Relaxed structures from a DFT study of interstitial H in amorphous In-Ga-Zn oxide (In:Ga:Zn = 2:1:1)

They can include metastable forms and reference structures, such as a clean host or a free molecule. Learned potentials proposed many of the starting structures, and made any amorphous part.

A periodic cell (Ga18HIn36O99Zn18, charge +1), relaxed in r2SCAN:
172
Lattice="13.0108 0 0 0 13.0108 0 0 0 13.0108" pbc="T T T"
O 7.324 3.363 0.11
In 12.221 0.541 0.206
O 5.815 10.456 0.199
Zn 8.063 5.159 0.253
Zn 5.224 6.331 0.272
O 8.937 6.936 0.275
O 11.695 6.841 0.418
Zn 4.269 3.204 0.666
Zn 10.459 11.047 0.653
O 5.352 1.382 0.834
O 12.835 4.066 0.776
In 1.351 10.689 0.775
Ga 7.177 1.693 0.877
Ga 0.237 5.846 1.067
O 6.385 7.63 1.125
Zn 2.441 7.849 1.25
O 4.513 4.954 1.342
O 3.258 9.754 1.253
O 9.623 4.717 1.439
Zn 11.085 3.385 1.52
O 0.589 8.777 1.505
Zn 1.011 2.707 1.655
O 2.909 2.394 1.816
O 12.323 11.183 1.809
In 3.487 0.399 1.917
O 12.861 1.068 2.076
O 1.754 6.237 2.094
In 10.271 6.776 2.066
Zn 5.99 10.676 2.091
O 8.24 1.717 2.376
O 9.714 11.766 2.369
O 1.918 11.865 2.531
O 10.388 8.864 2.554
Zn 12.236 9.429 2.75
In 8.586 3.732 2.935
O 12.145 6.013 2.902
O 4.774 12.062 2.933
Ga 0.12 12.465 2.858
Zn 9.356 0.417 3.114
Ga 4.954 4.908 3.108
In 6.981 7.757 3.088
O 7.6 9.905 3.053
O 6.509 3.916 3.165
Ga 9.397 10.218 3.33
O 8.594 6.411 3.423
O 5.223 9.345 3.403
In 3.309 10.327 3.372
O 10.657 3.143 3.478
O 0.92 3.424 3.506
In 0.91 7.097 3.747
O 5.354 6.592 3.811
O 2.706 8.287 3.918
O 2.968 0.969 4.213
Ga 2.474 2.806 4.213
In 12.241 4.378 4.275
O 3.879 4.058 4.353
O 12.939 8.772 4.48
O 12.933 12.314 4.636
Ga 4.173 7.648 4.769
Ga 6.352 9.891 4.81
Zn 6.511 3.149 4.898
In 4.746 12.932 4.998
O 9.655 0.574 5.117
O 8.52 3.851 5.096
O 9.893 10.544 5.119
Ga 8.821 5.793 5.154
Zn 1.782 12.679 5.228
O 6.386 1.284 5.343
O 3.258 11.273 5.329
O 7.563 8.6 5.356
O 0.64 5.74 5.477
O 6.393 11.568 5.464
In 10.11 2.599 5.744
O 10.568 5.858 5.657
In 11.302 11.967 5.817
O 5.002 8.966 5.89
O 12.023 3.222 6.042
In 7.845 12.922 6.048
O 2.186 3.019 6.131
H 0.203 6.36 6.105
Ga 0.309 8.941 6.241
O 7.486 6.096 6.316
O 4.109 6.536 6.355
In 3.751 4.442 6.522
O 5.806 3.787 6.599
In 8.872 9.488 6.735
O 2.048 8.847 6.896
O 1.222 0.026 7.011
O 4.211 0.477 7.024
O 12.416 10.409 7.003
In 6.08 7.463 7.078
In 3.779 10.164 7.143
In 0.556 4.033 7.238
O 12.582 7.557 7.299
Ga 10.922 6.413 7.371
O 8.739 11.518 7.456
O 11.271 0.083 7.62
In 5.525 1.947 7.612
O 9.165 2.888 7.735
In 2.494 1.447 7.773
In 7.494 4.597 7.77
O 10.064 8.137 7.85
O 7.184 0.684 7.962
O 2.256 5.232 8.008
In 2.824 7.25 8.05
O 7.38 8.797 8.186
O 12.013 5.111 8.317
In 0.685 11.566 8.289
O 3.838 3.005 8.416
O 9.372 5.604 8.486
O 4.627 8.38 8.504
O 5.366 10.977 8.593
Ga 10.016 12.233 8.637
O 0.935 2.523 8.679
O 6.596 6.194 8.844
In 11.832 8.92 8.815
O 2.672 10.896 8.83
Zn 12.417 1.307 8.866
Ga 8.235 1.879 9.042
Zn 8.42 7.27 9.041
Zn 7.049 12.054 8.978
O 6.656 3.044 9.125
In 10.366 3.95 9.357
Ga 6.101 9.402 9.447
O 10.708 10.744 9.483
O 0.299 10.069 9.74
O 9.064 0.318 9.765
Ga 4.158 11.761 9.845
In 2.805 4.048 9.864
O 2.094 7.822 9.938
O 0.133 12.808 9.891
O 3.252 0.419 9.994
Zn 12.816 5.869 10.014
O 11.359 2.281 10.163
O 7.583 10.676 10.244
Ga 2.087 9.656 10.307
Zn 5.552 6.617 10.404
O 11.957 7.562 10.487
O 8.694 2.93 10.593
O 3.81 5.735 10.613
O 1.019 4.566 10.732
O 5.719 12.625 10.735
O 8.953 7.954 10.794
In 9.515 9.969 10.971
O 11.143 4.921 11.079
O 5.999 8.455 11.051
O 3.766 10.346 11.055
Zn 12.192 11.341 11.064
In 6.569 3.665 11.173
In 1.648 0.294 11.335
Ga 2.61 6.847 11.457
In 9.67 1.293 11.611
O 4.518 3.036 11.599
In 12.529 3.38 11.704
In 10.372 6.696 11.744
In 4.604 0.966 11.826
O 6.58 5.655 11.884
O 1.537 9.462 12.065
In 7.105 11.679 12.094
O 11.289 9.838 12.206
O 10.713 12.496 12.186
O 0.733 1.829 12.347
In 12.821 8.38 12.418
O 1.145 6.658 12.524
O 0.465 12.009 12.46
O 7.884 0.526 12.618
In 7.506 8.362 12.572
O 3.814 7.674 12.694
Ga 4.287 9.541 12.651
O 8.564 10.251 12.821
O 3.142 12.932 12.867
O 10.942 2.236 12.987

A periodic cell (Ga18HIn36O99Zn18, charge +1), relaxed in HSE06:
172
Lattice="13.0108 0 0 0 13.0108 0 0 0 13.0108" pbc="T T T"
O 7.37 3.323 0.126
In 12.225 0.559 0.182
O 5.8 10.466 0.219
Zn 8.063 5.14 0.263
Zn 5.219 6.322 0.27
O 8.945 6.913 0.262
O 11.691 6.849 0.417
Zn 4.321 3.17 0.703
Zn 10.469 11.053 0.664
O 12.829 4.073 0.751
In 1.344 10.691 0.785
O 5.376 1.33 0.891
Ga 7.192 1.657 0.89
Ga 0.224 5.849 1.062
O 6.398 7.626 1.101
Zn 2.409 7.847 1.214
O 3.242 9.748 1.261
O 4.547 4.936 1.354
Zn 11.067 3.397 1.48
O 9.606 4.724 1.478
O 0.577 8.784 1.493
Zn 1.022 2.697 1.613
O 12.326 11.178 1.817
O 2.931 2.389 1.886
In 3.496 0.385 1.955
O 12.878 1.053 2.042
O 1.731 6.247 2.093
In 10.26 6.777 2.073
Zn 5.993 10.679 2.11
O 8.254 1.687 2.384
O 9.709 11.745 2.391
O 10.39 8.854 2.573
O 1.915 11.846 2.552
Zn 12.236 9.423 2.757
Ga 0.119 12.465 2.849
In 8.596 3.685 2.939
O 12.134 6.006 2.89
O 4.764 12.044 2.961
Ga 4.994 4.915 3.11
In 6.967 7.77 3.059
O 7.603 9.89 3.083
Zn 9.362 0.395 3.153
O 6.538 3.918 3.188
O 10.668 3.112 3.448
O 8.58 6.467 3.423
O 5.231 9.34 3.418
Ga 9.402 10.202 3.357
In 3.316 10.316 3.383
O 0.932 3.417 3.464
In 0.911 7.1 3.742
O 5.361 6.607 3.799
O 2.711 8.286 3.929
Ga 2.514 2.807 4.118
O 2.984 0.961 4.228
In 12.253 4.339 4.204
O 3.901 4.064 4.33
O 12.963 8.768 4.485
O 12.916 12.338 4.625
Ga 4.184 7.654 4.768
Ga 6.36 9.887 4.828
Zn 6.526 3.13 4.917
In 4.757 12.929 5.015
O 8.542 3.861 5.078
Ga 8.789 5.817 5.141
O 9.916 10.543 5.141
O 9.638 0.588 5.151
Zn 1.783 12.641 5.211
O 6.402 1.261 5.322
O 3.275 11.262 5.343
O 7.571 8.62 5.407
O 0.588 5.752 5.452
O 6.401 11.566 5.471
In 10.1 2.61 5.742
O 10.518 5.925 5.662
In 11.324 11.957 5.833
O 5.002 8.966 5.895
O 11.998 3.263 5.997
H 0.122 6.372 6.05
O 2.175 3.076 6.062
In 7.832 12.927 6.076
Ga 0.318 8.945 6.248
O 7.437 6.072 6.295
O 4.117 6.537 6.347
In 3.756 4.457 6.473
O 5.79 3.764 6.611
In 8.875 9.505 6.759
O 2.057 8.846 6.899
O 1.238 0.015 7.001
O 4.2 0.538 7.008
O 12.457 10.427 7.009
In 6.092 7.479 7.076
In 0.521 4.088 7.172
In 3.784 10.154 7.157
O 12.564 7.582 7.301
Ga 10.89 6.443 7.366
O 8.739 11.527 7.465
O 11.285 0.061 7.624
In 2.455 1.53 7.613
In 5.502 1.967 7.671
O 9.162 2.893 7.73
In 7.467 4.613 7.777
O 2.23 5.268 7.948
O 10.065 8.163 7.874
O 7.159 0.694 7.983
In 2.838 7.265 8.037
O 7.382 8.797 8.199
O 11.98 5.13 8.288
In 0.715 11.583 8.306
O 3.793 3.024 8.4
O 9.342 5.603 8.484
O 4.627 8.387 8.488
O 0.925 2.571 8.587
O 5.364 10.973 8.621
Ga 10.022 12.23 8.641
O 6.582 6.208 8.832
In 11.841 8.935 8.818
O 2.682 10.886 8.841
Zn 12.44 1.321 8.871
Ga 8.238 1.885 9.032
Zn 7.039 12.065 9.018
O 6.662 3.064 9.133
Zn 8.41 7.273 9.057
In 10.349 3.961 9.344
Ga 6.107 9.393 9.452
O 10.709 10.746 9.496
O 0.306 10.079 9.735
O 9.076 0.329 9.753
In 2.706 4.099 9.754
O 2.114 7.823 9.931
Ga 4.162 11.741 9.881
O 0.166 12.827 9.896
Zn 12.768 5.877 9.985
O 3.291 0.385 10.09
O 11.368 2.316 10.134
Ga 2.087 9.65 10.314
O 7.601 10.67 10.258
Zn 5.544 6.577 10.407
O 11.954 7.581 10.493
O 8.693 2.908 10.592
O 3.777 5.699 10.6
O 0.975 4.577 10.703
O 8.971 7.953 10.803
O 5.737 12.591 10.777
O 6.022 8.426 11.038
In 9.524 9.963 10.977
O 11.116 4.931 11.064
O 3.764 10.325 11.075
Zn 12.209 11.342 11.07
In 6.587 3.621 11.206
In 1.666 0.298 11.362
Ga 2.609 6.84 11.448
In 9.651 1.278 11.613
O 4.617 2.964 11.681
In 12.508 3.387 11.684
In 10.382 6.703 11.748
In 4.622 0.915 11.878
O 6.573 5.614 11.884
O 1.517 9.475 12.067
In 7.115 11.644 12.111
O 11.291 9.845 12.207
O 10.72 12.508 12.196
O 0.726 1.845 12.329
In 12.817 8.385 12.42
O 1.153 6.673 12.529
In 7.521 8.33 12.55
O 0.474 12.021 12.472
O 7.895 0.49 12.631
O 3.813 7.669 12.683
Ga 4.281 9.54 12.676
O 8.559 10.214 12.816
O 3.128 12.953 12.929
O 10.94 2.238 12.951

A periodic cell (Ga18In36O99Zn18), relaxed in r2SCAN:
171
Lattice="13.0108 0 0 0 13.0108 0 0 0 13.0108" pbc="T T T"
O 7.363 3.359 0.134
In 12.229 0.561 0.172
O 5.835 10.445 0.193
Zn 8.084 5.163 0.259
Zn 5.236 6.341 0.256
O 8.943 6.946 0.287
O 11.705 6.866 0.42
Zn 4.337 3.194 0.661
Zn 10.517 11.045 0.667
O 12.857 4.087 0.755
In 1.386 10.71 0.761
O 5.406 1.326 0.874
Ga 7.218 1.686 0.896
Ga 0.241 5.867 1.119
O 6.389 7.649 1.111
O 4.558 4.953 1.327
Zn 2.441 7.852 1.31
O 3.285 9.755 1.256
O 9.652 4.723 1.43
Zn 1.062 2.672 1.543
Zn 11.125 3.399 1.515
O 0.62 8.809 1.468
O 2.968 2.389 1.795
O 12.341 11.156 1.808
In 3.53 0.389 1.934
O 12.871 1.048 2.037
O 1.755 6.252 2.15
In 10.3 6.772 2.083
Zn 6.01 10.662 2.084
O 8.286 1.718 2.387
O 9.741 11.771 2.371
O 1.936 11.861 2.537
O 10.426 8.864 2.569
Zn 12.3 9.378 2.767
Ga 0.126 12.456 2.834
In 8.63 3.74 2.935
O 12.156 5.985 2.876
O 4.804 12.034 2.942
Zn 9.405 0.424 3.129
Ga 5.008 4.918 3.085
In 7.015 7.763 3.065
O 7.631 9.91 3.05
O 6.55 3.91 3.157
Ga 9.435 10.221 3.333
O 0.942 3.285 3.41
O 8.606 6.409 3.417
O 5.253 9.33 3.405
In 3.327 10.318 3.375
O 10.691 3.127 3.46
O 5.395 6.599 3.793
In 0.952 6.961 3.919
O 2.727 8.28 3.908
Ga 2.525 2.806 4.135
O 3.023 0.959 4.184
In 12.34 4.305 4.237
O 3.917 4.068 4.302
O 12.977 8.722 4.495
O 12.952 12.325 4.614
Ga 4.217 7.672 4.739
Ga 6.392 9.893 4.805
Zn 6.548 3.149 4.897
In 4.782 12.932 4.999
O 9.683 0.575 5.127
O 8.548 3.868 5.091
O 9.921 10.558 5.123
Ga 8.817 5.821 5.167
Zn 1.806 12.673 5.191
O 6.424 1.278 5.319
O 3.285 11.281 5.326
O 0.655 5.538 5.396
O 7.607 8.608 5.355
O 6.425 11.565 5.473
In 10.126 2.612 5.743
O 10.551 5.94 5.651
In 11.339 11.981 5.82
O 5.036 8.985 5.883
O 12.034 3.178 6.043
O 2.233 3.041 6.052
In 7.87 12.93 6.057
O 7.436 6.084 6.282
O 4.128 6.563 6.326
Ga 0.326 8.928 6.255
In 3.77 4.475 6.456
O 5.809 3.775 6.587
In 8.898 9.5 6.741
O 2.079 8.885 6.886
O 1.234 0.054 6.971
O 4.208 0.504 7.006
O 12.459 10.443 6.992
In 0.556 4.215 7.095
In 6.085 7.478 7.078
In 3.812 10.184 7.143
Ga 11.037 6.5 7.306
O 12.626 7.635 7.405
O 8.77 11.531 7.466
O 11.313 0.101 7.622
In 2.468 1.547 7.633
In 5.517 1.958 7.638
O 9.177 2.879 7.726
In 7.479 4.617 7.774
O 10.085 8.155 7.861
O 7.181 0.688 7.964
O 2.29 5.28 7.963
In 2.825 7.288 8.027
O 7.397 8.802 8.188
O 11.992 5.161 8.299
In 0.721 11.612 8.282
O 3.832 3.024 8.4
O 9.311 5.593 8.492
O 4.627 8.416 8.49
O 0.951 2.661 8.58
O 5.398 10.993 8.598
Ga 10.052 12.262 8.634
Zn 12.474 1.395 8.828
O 6.557 6.212 8.829
In 11.847 8.973 8.847
O 2.701 10.923 8.829
Ga 8.242 1.89 9.03
Zn 8.442 7.273 9.037
Zn 7.085 12.064 9.002
O 6.665 3.054 9.122
In 10.371 3.982 9.319
Ga 6.115 9.403 9.448
O 10.733 10.78 9.499
O 0.33 10.126 9.745
O 9.075 0.328 9.757
In 2.71 4.088 9.755
O 2.116 7.833 9.941
Ga 4.191 11.771 9.854
O 0.18 12.886 9.869
Zn 12.785 5.911 9.985
O 3.315 0.424 10.052
O 11.381 2.321 10.137
Ga 2.116 9.672 10.299
O 7.613 10.669 10.256
Zn 5.533 6.591 10.406
O 11.967 7.603 10.512
O 8.698 2.929 10.59
O 3.79 5.698 10.624
O 0.991 4.624 10.721
O 5.771 12.616 10.749
O 8.968 7.971 10.796
O 6.007 8.438 11.04
In 9.544 9.984 10.986
O 3.806 10.342 11.048
O 11.127 4.948 11.061
Zn 12.225 11.37 11.05
In 6.608 3.652 11.188
In 1.685 0.323 11.34
Ga 2.608 6.836 11.466
In 9.682 1.307 11.599
O 4.619 2.995 11.657
In 12.523 3.42 11.695
In 10.384 6.718 11.76
In 4.646 0.935 11.86
O 6.603 5.652 11.878
O 1.564 9.49 12.051
In 7.14 11.675 12.112
O 11.32 9.861 12.205
O 10.729 12.507 12.165
O 0.759 1.87 12.348
In 12.854 8.393 12.429
O 0.486 12.034 12.446
O 7.922 0.526 12.627
O 1.167 6.673 12.563
In 7.519 8.363 12.555
O 3.82 7.668 12.697
Ga 4.3 9.527 12.65
O 8.59 10.246 12.838
O 3.156 12.919 12.895
O 10.96 2.259 12.963

A periodic cell (Ga18HIn36O99Zn18, charge -1), relaxed in r2SCAN:
172
Lattice="13.0108 0 0 0 13.0108 0 0 0 13.0108" pbc="T T T"
O 7.25 3.396 0.11
In 12.206 0.584 0.207
Zn 5.191 6.325 0.191
O 5.784 10.439 0.175
Zn 8.02 5.143 0.307
O 8.899 6.907 0.277
O 11.651 6.85 0.432
Zn 4.3 3.235 0.649
Zn 10.441 11.066 0.666
O 12.805 4.077 0.788
In 1.304 10.701 0.769
O 5.363 1.393 0.871
Ga 7.191 1.749 0.933
Ga 0.185 5.859 1.123
O 6.375 7.604 1.098
O 4.498 4.986 1.337
O 3.206 9.796 1.261
Zn 2.399 7.861 1.367
Zn 11.014 3.396 1.511
O 9.57 4.737 1.517
O 0.555 8.803 1.479
Zn 1.022 2.729 1.631
O 2.915 2.404 1.751
O 12.299 11.193 1.841
In 3.493 0.422 1.909
O 12.855 1.092 2.074
In 10.24 6.795 2.069
Zn 5.966 10.678 2.063
O 1.69 6.241 2.177
O 8.285 1.836 2.391
O 9.668 11.843 2.351
O 10.359 8.913 2.536
O 1.898 11.899 2.514
Zn 12.228 9.409 2.759
O 12.101 5.987 2.925
O 4.755 12.059 2.922
Ga 0.107 12.491 2.857
O 7.567 9.912 3.028
Zn 9.391 0.528 3.129
Ga 4.957 4.926 3.104
In 6.974 7.754 3.059
In 8.628 3.879 3.162
O 6.509 3.952 3.154
Ga 9.362 10.284 3.299
O 5.166 9.353 3.358
In 3.265 10.359 3.364
O 10.678 3.089 3.455
O 0.966 3.392 3.499
O 8.63 6.471 3.507
O 5.338 6.623 3.796
In 0.847 6.963 3.909
O 2.629 8.289 3.853
O 2.98 0.981 4.198
Ga 2.512 2.82 4.251
In 12.245 4.236 4.262
O 3.871 4.099 4.353
O 12.89 8.721 4.492
O 12.93 12.352 4.636
Ga 4.113 7.676 4.704
Zn 6.509 3.05 4.841
Ga 6.274 9.892 4.781
In 4.722 12.902 5.006
O 9.689 0.565 5.138
O 9.808 10.652 5.085
O 8.406 3.518 5.198
Zn 1.764 12.743 5.24
O 6.343 1.202 5.298
Ga 9.102 6.588 5.338
O 7.449 8.601 5.338
O 3.216 11.29 5.321
O 6.369 11.536 5.49
O 0.359 5.635 5.583
H 9.894 7.964 5.552
O 10.566 5.47 5.682
O 4.925 8.977 5.846
In 11.265 12.043 5.796
In 10.114 2.641 5.862
In 7.859 12.897 6.002
O 12.106 3.02 6.054
O 2.275 2.989 6.161
Ga 0.332 9.058 6.213
O 3.985 6.564 6.254
O 7.67 6.191 6.402
O 5.798 3.73 6.537
In 3.812 4.465 6.577
Ga 11.895 6.171 6.716
In 8.871 9.467 6.676
O 2.048 8.901 6.876
O 12.413 10.504 6.944
O 1.244 0.059 7.031
In 6.013 7.429 7.014
O 4.229 0.43 7.06
In 0.637 3.904 7.224
In 3.774 10.19 7.153
O 12.622 7.728 7.325
O 8.724 11.501 7.473
O 11.263 0.11 7.64
In 5.544 1.923 7.596
O 9.239 2.905 7.834
In 7.393 4.632 7.752
O 7.226 0.681 7.915
In 2.552 1.386 7.901
O 2.289 5.23 8.027
In 2.809 7.266 8.018
O 9.979 8.458 8.088
O 7.308 8.661 8.193
O 12.073 5.085 8.258
In 0.655 11.598 8.288
O 4.538 8.476 8.449
O 3.862 2.989 8.455
O 5.851 5.912 8.514
O 5.378 10.989 8.597
Ga 10.005 12.247 8.641
O 0.977 2.486 8.74
O 2.661 10.934 8.839
Zn 12.388 1.34 8.889
In 11.792 8.928 8.866
Zn 7.089 12.021 8.919
Zn 8.636 7.363 8.978
Ga 8.242 1.879 9.053
O 6.654 2.99 9.108
O 8.814 5.474 9.102
In 10.295 4.034 9.37
Ga 6.066 9.365 9.419
O 10.765 10.871 9.585
O 0.301 10.068 9.701
O 9.033 0.302 9.785
In 2.847 4.083 9.89
O 2.1 7.807 9.947
Ga 4.169 11.762 9.855
O 0.146 12.838 9.905
O 3.256 0.426 9.992
Zn 12.808 5.873 9.986
O 11.341 2.346 10.154
O 7.564 10.656 10.235
Zn 5.544 6.547 10.286
Ga 2.08 9.654 10.285
O 11.961 7.56 10.518
O 8.647 2.871 10.656
O 1.022 4.586 10.722
O 5.713 12.626 10.747
O 3.791 5.711 10.789
O 8.947 7.999 10.846
O 5.969 8.376 10.989
In 9.512 9.997 10.964
In 6.606 3.677 11.134
O 11.173 4.955 11.062
O 3.759 10.341 11.051
Zn 12.184 11.373 11.072
In 1.656 0.32 11.345
Ga 2.572 6.862 11.512
In 9.626 1.282 11.643
O 4.543 3.035 11.595
In 12.526 3.404 11.69
In 10.333 6.688 11.741
O 6.562 5.674 11.818
In 4.643 0.982 11.851
O 1.505 9.489 12.04
In 7.096 11.678 12.09
O 11.287 9.865 12.224
O 10.696 12.525 12.227
O 0.73 1.855 12.352
In 12.799 8.38 12.425
In 7.475 8.335 12.52
O 0.451 12.047 12.47
O 1.114 6.665 12.584
O 7.85 0.529 12.673
Ga 4.223 9.555 12.671
O 3.761 7.704 12.757
O 8.539 10.252 12.817
O 3.158 12.941 12.853
O 10.927 2.268 12.967

A periodic cell (Ga18HIn36O99Zn18, charge -1), relaxed in HSE06:
172
Lattice="13.0108 0 0 0 13.0108 0 0 0 13.0108" pbc="T T T"
O 7.298 3.353 0.12
In 12.22 0.615 0.182
Zn 5.187 6.327 0.206
O 5.75 10.481 0.194
Zn 8.023 5.119 0.322
O 8.91 6.875 0.261
O 11.651 6.856 0.43
Zn 4.324 3.212 0.663
Zn 10.461 11.072 0.671
O 12.814 4.084 0.768
In 1.291 10.706 0.773
O 5.376 1.346 0.901
Ga 7.195 1.706 0.932
Ga 0.177 5.865 1.125
O 6.39 7.614 1.076
Zn 2.362 7.862 1.319
O 3.185 9.792 1.266
O 4.539 4.965 1.351
Zn 11.015 3.415 1.482
O 0.537 8.816 1.462
Zn 1.028 2.742 1.645
O 9.555 4.742 1.562
O 2.922 2.389 1.758
In 3.489 0.414 1.923
O 12.306 11.197 1.856
O 12.88 1.086 2.041
In 10.232 6.794 2.075
Zn 5.961 10.693 2.081
O 1.675 6.256 2.18
O 8.284 1.782 2.39
O 9.661 11.808 2.357
O 10.364 8.904 2.54
O 1.898 11.89 2.52
Zn 12.227 9.408 2.764
O 12.097 5.985 2.91
O 4.734 12.059 2.943
Ga 0.115 12.501 2.853
In 6.956 7.773 3.035
Ga 4.988 4.924 3.116
O 7.564 9.905 3.053
Zn 9.386 0.482 3.151
In 8.644 3.788 3.154
O 6.54 3.961 3.188
Ga 9.364 10.258 3.315
O 10.704 3.064 3.421
O 5.166 9.362 3.369
In 3.264 10.355 3.373
O 0.968 3.403 3.509
O 8.624 6.565 3.502
O 5.336 6.639 3.775
In 0.847 6.966 3.905
O 2.628 8.298 3.88
O 2.98 0.988 4.212
Ga 2.518 2.824 4.245
In 12.228 4.239 4.239
O 3.884 4.097 4.347
O 12.906 8.715 4.492
O 12.917 12.397 4.631
Ga 4.118 7.68 4.703
Ga 6.273 9.896 4.795
Zn 6.529 3.05 4.874
In 4.717 12.911 5.019
O 9.839 10.635 5.093
O 9.673 0.544 5.157
O 8.441 3.472 5.181
O 6.344 1.194 5.29
Ga 9.071 6.608 5.331
O 3.22 11.291 5.333
Zn 1.759 12.744 5.251
O 7.449 8.63 5.383
O 6.366 11.548 5.482
O 10.556 5.509 5.635
O 0.343 5.64 5.56
H 9.879 7.975 5.619
O 4.92 8.978 5.848
In 11.276 12.03 5.799
In 10.12 2.601 5.88
O 12.089 3.041 6.028
In 7.836 12.909 6.022
O 2.279 3.016 6.153
O 4.002 6.563 6.248
Ga 0.332 9.052 6.215
O 7.635 6.174 6.376
In 3.812 4.475 6.549
O 5.788 3.73 6.559
Ga 11.879 6.179 6.683
In 8.875 9.482 6.69
O 2.043 8.885 6.884
O 12.451 10.521 6.933
In 6.022 7.446 7.01
O 1.266 0.061 7.052
O 4.232 0.479 7.058
In 0.625 3.913 7.178
In 3.764 10.176 7.154
O 12.576 7.742 7.309
O 8.716 11.515 7.473
O 11.264 0.096 7.631
In 5.536 1.947 7.634
O 9.269 2.874 7.836
In 7.355 4.666 7.776
O 7.208 0.692 7.932
In 2.554 1.403 7.901
O 2.28 5.255 7.984
In 2.831 7.274 8.01
O 9.969 8.533 8.139
O 12.066 5.088 8.218
O 7.307 8.651 8.202
In 0.671 11.599 8.295
O 4.536 8.483 8.437
O 3.845 3.003 8.475
O 5.844 5.945 8.515
O 5.371 10.98 8.608
Ga 10.005 12.249 8.639
O 0.981 2.519 8.703
O 2.663 10.918 8.839
Zn 12.405 1.343 8.895
In 11.801 8.934 8.873
Zn 7.079 12.017 8.921
Ga 8.25 1.882 9.048
Zn 8.652 7.37 8.983
O 6.67 3.015 9.112
O 8.831 5.473 9.05
In 10.288 4.03 9.354
Ga 6.068 9.354 9.416
O 10.764 10.889 9.604
O 0.304 10.067 9.69
O 9.046 0.312 9.779
In 2.769 4.13 9.813
Zn 12.767 5.876 9.944
O 2.118 7.806 9.94
Ga 4.164 11.748 9.865
O 0.163 12.839 9.901
O 3.252 0.405 10.004
O 11.356 2.375 10.129
O 7.572 10.655 10.232
Zn 5.532 6.52 10.306
Ga 2.078 9.646 10.287
O 11.966 7.569 10.522
O 8.647 2.854 10.658
O 0.99 4.613 10.707
O 3.761 5.68 10.781
O 5.7 12.602 10.768
O 8.973 7.988 10.852
O 11.153 4.963 11.039
O 5.995 8.359 10.978
In 9.511 9.987 10.954
O 3.75 10.331 11.059
Zn 12.184 11.38 11.077
In 6.618 3.639 11.164
In 1.664 0.316 11.351
Ga 2.571 6.859 11.504
O 4.624 2.977 11.649
In 9.609 1.269 11.651
In 12.515 3.416 11.669
In 10.352 6.69 11.747
O 6.553 5.634 11.826
In 4.653 0.944 11.885
O 1.485 9.505 12.037
In 7.089 11.644 12.085
O 11.281 9.87 12.219
O 10.706 12.545 12.249
O 0.719 1.863 12.299
In 12.794 8.388 12.425
In 7.497 8.297 12.495
O 0.454 12.059 12.476
O 1.131 6.693 12.603
O 7.848 0.491 12.666
O 3.766 7.709 12.739
Ga 4.212 9.566 12.688
O 8.516 10.213 12.789
O 10.925 2.279 12.938
O 3.144 12.954 12.87
